Relaxed point defects in SrTa2O6 (Pnma)

Each is one defect in a periodic cell, named by the atoms that it adds and removes. Nearby atoms may have rearranged, and its site needn't be the most stable one. Unless it was free, the lattice is the bulk crystal's, which may come from another functional.

One Sr vacancy (O48Sr7Ta16, charge -1, atomic moments summing to 0.9 μB), loosely relaxed in r2SCAN:
71
Lattice="0 7.6379 -5.625 0 7.6379 5.625 11.0438 0 0" pbc="T T T"
Ta 3.95 7.688 -5.422
O 8.689 7.243 -4.837
O 5.8 7.375 -4.396
O 0.244 7.338 -4.002
O 3.162 7.268 -3.61
O 9.512 9.548 -3.499
Ta 9.47 7.664 -3.036
Sr 5.975 9.549 -3.018
O 1.65 9.55 -2.845
Ta 1.54 3.807 -2.586
Sr 5.066 5.725 -2.595
O 9.392 5.724 -2.624
Ta 1.565 7.604 -2.62
Ta 1.564 11.498 -2.619
O 7.88 3.433 -2.028
O 1.437 5.724 -2.048
O 7.855 7.982 -2.03
O 7.856 11.117 -2.03
O 10.796 3.591 -1.636
O 10.768 7.886 -1.583
O 10.769 11.213 -1.583
O 5.279 3.543 -1.226
O 5.249 7.895 -1.224
O 5.25 11.204 -1.224
O 2.441 3.464 -0.866
O 6.941 5.723 -0.781
O 2.34 7.962 -0.778
O 2.342 11.135 -0.78
O 6.942 13.375 -0.782
Ta 7.106 3.84 -0.216
O 3.928 5.721 -0.174
Sr 10.612 5.689 -0.231
Ta 7.09 7.6 -0.217
Ta 7.09 11.498 -0.215
O 3.926 13.377 -0.174
Sr 10.613 13.409 -0.232
O 7.15 1.911 0.205
Ta 3.955 3.773 0.207
Ta 3.936 7.652 0.228
Sr 0.426 9.549 0.187
O 7.142 9.55 0.164
Ta 3.938 11.445 0.229
O 4.117 1.911 0.808
O 8.687 4.218 0.789
O 8.683 7.249 0.771
O 4.072 9.549 0.757
O 8.682 11.852 0.772
O 5.799 4.085 1.228
O 5.783 7.381 1.234
O 5.784 11.717 1.235
O 0.252 7.367 1.547
O 0.25 11.73 1.547
O 0.242 4.121 1.622
O 3.162 4.194 2.015
O 3.151 7.257 2.014
O 9.599 9.549 2.003
O 3.15 11.844 2.012
O 1.62 9.549 2.536
Ta 9.471 3.787 2.585
Ta 9.481 7.67 2.59
Sr 5.971 9.547 2.593
Ta 9.486 11.421 2.588
Sr 5.067 5.735 3.03
O 9.392 5.736 2.999
Ta 1.538 7.654 3.036
O 1.437 5.737 3.578
O 7.876 8.025 3.595
O 10.793 7.869 3.988
O 5.276 7.916 4.398
O 2.434 7.996 4.762
Ta 7.104 7.617 5.413

O in place of one Ta atom (O49Sr8Ta15, charge +3), loosely relaxed in r2SCAN:
72
Lattice="0 7.6379 -5.625 0 7.6379 5.625 11.0438 0 0" pbc="T T T"
Ta 4.182 7.797 -5.227
O 8.764 7.273 -4.872
O 5.818 7.366 -4.351
O 0.251 7.293 -4.047
O 3.2 7.167 -3.656
O 9.625 9.545 -3.584
O 1.625 9.431 -3.268
Ta 9.487 7.636 -3.015
Sr 5.938 9.6 -2.916
Ta 9.35 11.348 -2.869
Ta 1.586 7.686 -2.662
Ta 1.55 3.989 -2.573
Sr 5.149 5.7 -2.595
O 9.4 5.713 -2.598
O 7.669 11.168 -2.078
O 7.88 3.394 -1.957
O 1.443 5.747 -1.97
O 7.861 7.992 -2.042
O 10.801 3.555 -1.559
O 10.813 7.895 -1.623
O 10.412 11.169 -1.42
O 5.221 3.495 -1.339
O 5.239 7.853 -1.237
O 5.139 11.293 -1.175
O 2.359 3.296 -0.858
O 2.399 8.03 -0.839
O 2.234 13.95 -0.809
O 6.947 5.699 -0.729
O 6.948 13.398 -0.718
O 2.204 11.153 -0.567
O 3.586 13.514 -0.502
Sr 10.564 5.749 -0.272
Ta 7.181 3.835 -0.169
O 3.853 5.67 -0.222
Ta 7.094 7.604 -0.241
Sr 10.589 13.264 -0.184
Ta 6.997 11.509 -0.134
Ta 4.003 3.789 0.008
Sr 0.404 9.625 0.073
O 7.082 9.552 0.127
Sr 0.292 1.832 0.175
Ta 3.948 7.623 0.181
Ta 3.78 11.274 0.245
O 7.12 1.897 0.257
O 8.769 4.149 0.749
O 4.027 1.946 0.849
O 8.705 7.293 0.764
O 4.053 9.478 0.826
O 8.613 11.806 0.867
O 5.67 4.042 1.173
O 5.778 7.368 1.203
O 5.748 11.738 1.271
O 0.326 7.366 1.467
O 0.571 4.138 1.597
O 0.225 11.714 1.632
O 2.75 4.245 2.014
O 3.164 7.092 2.023
O 3.147 11.914 2.023
O 9.665 9.509 2.1
O 1.587 3.883 2.447
Ta 9.509 7.613 2.53
O 1.704 9.564 2.512
Sr 6.018 9.522 2.553
Ta 9.466 11.404 2.618
Ta 1.582 7.796 2.808
O 9.508 5.692 2.864
Sr 5.229 5.743 3.006
O 7.969 7.986 3.612
O 10.966 7.702 3.952
O 5.313 7.922 4.439
O 2.368 7.785 4.833
Ta 7.207 7.639 5.376

O in place of one Ta atom (O49Sr8Ta15, charge +4, atomic moments summing to 0.9 μB), loosely relaxed in r2SCAN:
72
Lattice="0 7.6379 -5.625 0 7.6379 5.625 11.0438 0 0" pbc="T T T"
Ta 4.175 7.786 -5.237
O 8.752 7.276 -4.833
O 5.812 7.357 -4.351
O 0.249 7.313 -4.02
O 3.202 7.177 -3.644
O 9.638 9.528 -3.583
O 1.613 9.447 -3.307
Ta 9.484 7.628 -2.977
Sr 5.902 9.588 -2.916
Ta 1.599 7.691 -2.652
Ta 1.554 3.996 -2.577
Sr 5.137 5.699 -2.594
O 9.398 5.719 -2.561
O 7.679 11.119 -2.076
O 7.878 3.387 -1.957
O 1.441 5.763 -1.981
O 7.868 8 -2.013
O 10.792 3.556 -1.557
O 10.808 7.913 -1.601
O 10.463 11.369 -1.518
O 5.237 3.505 -1.307
O 5.253 7.851 -1.222
O 5.166 11.28 -1.159
O 2.36 3.303 -0.866
O 2.4 8.058 -0.847
O 2.236 13.909 -0.798
O 6.949 5.694 -0.724
O 6.971 13.387 -0.722
O 2.229 11.138 -0.605
O 3.593 13.495 -0.488
Ta 7.132 3.827 -0.177
O 3.842 5.677 -0.22
Sr 10.604 5.75 -0.227
Ta 7.069 7.602 -0.223
Ta 7.004 11.504 -0.119
Sr 10.597 13.309 -0.107
Ta 3.978 3.793 0.026
Sr 0.398 9.695 0.028
Sr 0.308 1.812 0.15
Ta 3.94 7.627 0.19
O 7.114 9.54 0.161
Ta 3.788 11.272 0.241
O 7.123 1.893 0.255
O 4.025 1.939 0.831
O 8.741 4.159 0.774
O 8.677 7.224 0.823
O 4.051 9.479 0.836
O 8.63 11.807 0.876
O 5.667 4.042 1.181
O 5.759 7.362 1.214
O 5.764 11.739 1.28
O 0.317 7.433 1.439
O 0.592 4.075 1.578
O 0.224 11.721 1.64
O 2.767 4.222 1.98
O 3.156 7.09 2.016
O 3.141 11.915 2.015
O 9.674 9.542 2.058
O 1.614 3.785 2.404
Ta 9.512 7.734 2.505
O 1.697 9.567 2.534
Sr 5.99 9.518 2.572
Ta 9.451 11.455 2.648
Ta 9.304 3.657 2.681
O 9.553 5.656 2.734
Ta 1.581 7.792 2.789
Sr 5.197 5.728 3.016
O 7.994 7.987 3.627
O 10.934 7.635 3.925
O 5.32 7.907 4.444
O 2.353 7.752 4.824
Ta 7.207 7.623 5.388

One interstitial Sr atom (O96Sr17Ta32, charge +2), relaxed in r2SCAN:
145
Lattice="11.0438 -7.6379 0 -11.0438 -7.6379 0 0 -7.6379 -11.2501" pbc="T T T"
O -3.899 -13.36 -11.111
O 7.145 -13.374 -11.111
Sr 0.462 -20.997 -11.01
Ta 3.948 -19.155 -10.985
Ta -7.065 -15.262 -11.04
Ta 3.948 -15.218 -10.985
Sr 0.461 -13.375 -11.01
Ta 3.978 -11.472 -11.039
O -2.336 -18.719 -10.483
O -2.335 -15.653 -10.483
O 8.677 -15.662 -10.469
O -6.943 -13.381 -10.451
O 4.101 -13.353 -10.451
O -2.367 -11.071 -10.469
O -5.23 -15.541 -10.032
O 5.8 -15.527 -10.016
O -5.244 -11.207 -10.016
O 5.813 -11.193 -10.033
O 0.273 -18.829 -9.657
O 0.274 -15.542 -9.657
O 0.265 -11.2 -9.684
O 0.266 -7.896 -9.684
O 3.183 -18.746 -9.178
O -7.862 -15.667 -9.24
O 3.184 -15.625 -9.177
O -1.436 -13.369 -9.227
O 9.608 -13.365 -9.227
O 3.182 -11.066 -9.24
Ta -1.542 -19.121 -8.673
Ta -1.542 -15.251 -8.673
Sr -5.065 -13.362 -8.669
Sr 5.978 -13.372 -8.669
Ta -1.568 -11.486 -8.655
Ta -1.568 -7.61 -8.655
O -9.429 -13.367 -8.625
O 1.615 -13.367 -8.625
O -1.624 -17.186 -8.262
Ta 1.579 -11.423 -8.255
O -1.618 -9.548 -8.268
Ta 1.579 -7.673 -8.255
Ta 1.577 -19.069 -8.198
Sr 5.089 -17.186 -8.235
Ta 1.577 -15.303 -8.198
Sr 5.107 -9.548 -8.227
O -3.154 -14.9 -7.663
O 7.889 -11.835 -7.663
O 1.441 -9.548 -7.677
O 1.43 -17.186 -7.648
O 7.889 -14.888 -7.648
O -3.155 -11.846 -7.649
O -0.269 -19.357 -7.203
O -0.269 -15.015 -7.202
O -0.257 -11.713 -7.226
O -0.257 -7.383 -7.226
O -5.761 -15.006 -6.871
O 5.273 -15.015 -6.863
O -5.771 -11.719 -6.864
O 5.282 -11.727 -6.871
O 2.355 -14.893 -6.399
O -8.69 -11.84 -6.399
O 2.368 -11.84 -6.449
O -4.078 -9.548 -6.427
O 2.368 -7.255 -6.449
O 6.975 -9.548 -6.331
Ta -3.957 -15.25 -5.901
Ta 7.086 -11.485 -5.901
Ta -3.946 -11.416 -5.85
Sr -0.417 -9.548 -5.873
Ta -3.946 -7.681 -5.85
Sr -0.464 -17.186 -5.837
O -7.136 -9.548 -5.826
O 3.91 -9.548 -5.823
Ta 3.969 -15.249 -5.431
O -3.889 -13.357 -5.432
O 7.155 -13.377 -5.432
Sr 0.473 -13.345 -5.443
Ta -7.075 -11.485 -5.431
Ta 3.943 -11.492 -5.439
Ta 3.943 -7.604 -5.439
Sr 0.472 -5.751 -5.443
O -6.938 -13.364 -4.874
O 4.105 -13.37 -4.873
O -2.432 -15.668 -4.758
O -2.36 -11.053 -4.832
O 8.612 -11.066 -4.758
O -2.36 -8.043 -4.832
O -5.248 -11.195 -4.411
O 5.762 -11.182 -4.392
O -5.247 -7.901 -4.411
O 5.762 -7.914 -4.392
O 0.292 -15.524 -4.038
O 0.235 -11.182 -4.046
O 0.235 -7.914 -4.046
O 0.292 -3.571 -4.038
O 3.073 -11.154 -3.682
O 3.074 -7.941 -3.681
O -1.401 -13.345 -3.615
O -7.837 -11.077 -3.598
O -7.836 -8.019 -3.598
O -1.401 -5.751 -3.614
Sr 7.204 -9.548 -3.249
Ta -1.439 -15.164 -3.014
Sr -5.11 -13.372 -3.026
O 1.614 -13.381 -3.005
Ta -1.595 -11.454 -3.042
Ta -1.594 -7.642 -3.042
Sr -5.109 -5.724 -3.026
O 1.614 -5.714 -3.004
Ta -1.439 -3.932 -3.014
Ta 1.641 -15.315 -2.592
Ta 1.509 -11.472 -2.6
Sr -5.917 -9.548 -2.612
O -1.625 -9.548 -2.589
O 9.523 -9.548 -2.647
Ta 1.51 -7.623 -2.6
Ta 1.641 -3.78 -2.591
Sr 4.346 -9.548 -2.414
O 1.556 -9.548 -2.068
O 7.908 -7.339 -2.055
O -3.136 -4.118 -2.055
O -3.17 -11.851 -2.048
O -9.591 -9.548 -2.035
O -3.17 -7.245 -2.048
O -0.213 -14.988 -1.552
O -0.267 -11.713 -1.59
O -0.267 -7.384 -1.589
O -0.213 -4.108 -1.553
O -5.768 -11.715 -1.231
O 5.229 -11.673 -1.227
O -5.768 -7.381 -1.231
O 5.228 -7.423 -1.227
O 2.381 -11.82 -0.801
O -4.064 -9.548 -0.803
O 6.922 -9.548 -0.811
O 2.381 -7.276 -0.801
O -8.649 -7.247 -0.804
O 2.394 -4.21 -0.804
Ta -3.932 -11.42 -0.227
O -7.126 -9.548 -0.203
Sr -0.394 -9.548 -0.204
Ta -3.932 -7.676 -0.227
Ta 7.09 -7.659 -0.207
Ta -3.954 -3.799 -0.207
Sr -0.436 -1.91 -0.213
O 3.863 -9.548 -0.042

One Sr vacancy (O96Sr15Ta32, charge -2), loosely relaxed in r2SCAN:
143
Lattice="11.0438 -7.6379 0 -11.0438 -7.6379 0 0 -7.6379 -11.2501" pbc="T T T"
O -3.882 -13.366 -11.053
O 7.142 -13.367 -11.075
Ta 3.954 -19.137 -11.035
Ta -7.091 -15.234 -11.036
Ta 3.961 -15.248 -11.037
Sr 0.435 -13.367 -11.026
Ta 3.961 -11.485 -11.037
O -2.367 -18.694 -10.455
O -2.338 -15.662 -10.466
O 8.676 -15.678 -10.454
O 4.103 -13.367 -10.465
O -2.338 -11.071 -10.466
O -6.912 -13.367 -10.449
O -5.232 -15.545 -10.013
O 5.798 -15.534 -10.029
O -5.232 -11.189 -10.013
O 5.798 -11.2 -10.029
O 0.271 -15.546 -9.668
O 0.27 -11.187 -9.668
O 0.242 -18.774 -9.617
O 0.242 -7.96 -9.616
O 3.164 -18.718 -9.234
O -7.879 -15.653 -9.233
O 3.176 -15.654 -9.225
O -1.433 -13.367 -9.214
O 3.176 -11.079 -9.225
O 9.518 -13.368 -9.135
Ta -1.548 -19.144 -8.67
Ta -1.548 -7.595 -8.667
Ta -1.568 -15.262 -8.646
Sr -5.059 -13.367 -8.646
O 1.622 -13.367 -8.63
Sr 5.994 -13.367 -8.65
Ta -1.567 -11.475 -8.647
O -9.393 -13.367 -8.492
Ta 1.552 -19.083 -8.256
Ta 1.553 -7.649 -8.257
O -1.633 -17.175 -8.232
Sr 5.085 -17.182 -8.221
Ta 1.577 -15.314 -8.226
Ta 1.577 -11.418 -8.225
O -1.633 -9.559 -8.231
Sr 5.086 -9.552 -8.221
O 1.452 -17.181 -7.65
O -3.164 -14.891 -7.646
O 7.873 -14.931 -7.642
O -3.164 -11.843 -7.646
O 7.873 -11.803 -7.642
O 1.452 -9.553 -7.649
O -0.271 -19.359 -7.195
O -0.256 -15.012 -7.212
O -0.256 -11.722 -7.212
O -0.271 -7.376 -7.194
O -5.789 -15.01 -6.854
O -5.79 -11.723 -6.854
O 5.26 -15.011 -6.848
O 5.26 -11.722 -6.848
O 2.363 -14.887 -6.418
O -8.7 -11.798 -6.393
O 2.363 -11.847 -6.418
O -4.101 -9.552 -6.399
O 6.943 -9.543 -6.399
O 2.344 -7.297 -6.393
Sr -0.429 -17.189 -5.85
Ta -3.947 -15.306 -5.834
Ta -3.948 -11.427 -5.834
Ta 7.097 -11.428 -5.846
O 3.916 -9.551 -5.815
O -7.129 -9.544 -5.815
Sr -0.428 -9.545 -5.85
Ta -3.947 -7.667 -5.846
Ta 3.942 -15.247 -5.396
O -3.903 -13.366 -5.43
Sr 0.44 -13.366 -5.416
O 7.145 -13.366 -5.436
Ta -7.104 -11.482 -5.419
Ta 3.943 -11.486 -5.397
Ta 3.94 -7.613 -5.419
Sr 0.46 -5.728 -5.416
O -2.352 -15.664 -4.852
O -2.352 -11.069 -4.852
O -6.958 -13.366 -4.85
O 4.099 -13.366 -4.837
O 8.688 -11.079 -4.835
O -2.356 -8.016 -4.836
O -5.254 -11.194 -4.394
O 5.785 -11.195 -4.394
O -5.259 -7.9 -4.394
O 5.79 -7.901 -4.394
O 0.261 -15.539 -4.075
O 0.261 -11.194 -4.075
O 0.268 -7.898 -4.038
O 0.268 -3.559 -4.038
O -1.442 -13.366 -3.611
O -7.873 -11.079 -3.599
O 3.146 -11.073 -3.616
O -7.898 -8.022 -3.615
O 3.172 -8.015 -3.599
O -1.427 -5.728 -3.595
O 1.627 -13.366 -3.066
Ta -1.548 -15.245 -3.033
Sr -5.078 -13.366 -3.034
Ta -1.547 -11.488 -3.034
Ta -1.566 -7.612 -3.024
Sr -5.075 -5.728 -3.029
O 1.624 -5.728 -2.989
Ta -1.566 -3.845 -3.024
Ta 1.542 -15.268 -2.578
Ta 1.543 -11.463 -2.577
Sr 5.066 -9.558 -2.595
O 9.413 -9.553 -2.635
Sr -5.978 -9.536 -2.595
O -1.631 -9.541 -2.636
Ta 1.574 -7.674 -2.596
Ta 1.574 -3.781 -2.595
O -3.16 -11.833 -2.034
O -9.6 -9.548 -2.042
O 1.444 -9.546 -2.043
O 7.883 -7.262 -2.034
O -3.156 -7.249 -2.022
O -3.155 -4.208 -2.021
O -0.248 -15.05 -1.632
O -0.247 -11.681 -1.633
O -0.26 -7.381 -1.581
O -0.26 -4.076 -1.58
O -5.783 -11.718 -1.235
O 5.285 -11.722 -1.22
O -5.759 -7.373 -1.219
O 5.26 -7.377 -1.235
O 2.449 -11.809 -0.861
O -8.596 -7.285 -0.86
O -4.083 -9.547 -0.791
O 6.961 -9.548 -0.791
O 2.362 -7.259 -0.784
O 2.362 -4.198 -0.783
Ta -3.932 -11.43 -0.224
O -7.118 -9.552 -0.17
Sr -0.415 -9.597 -0.22
O 3.926 -9.544 -0.17
Ta -3.938 -7.669 -0.207
Ta 7.112 -7.665 -0.224
Ta -3.938 -3.787 -0.208
Sr -0.415 -1.86 -0.22
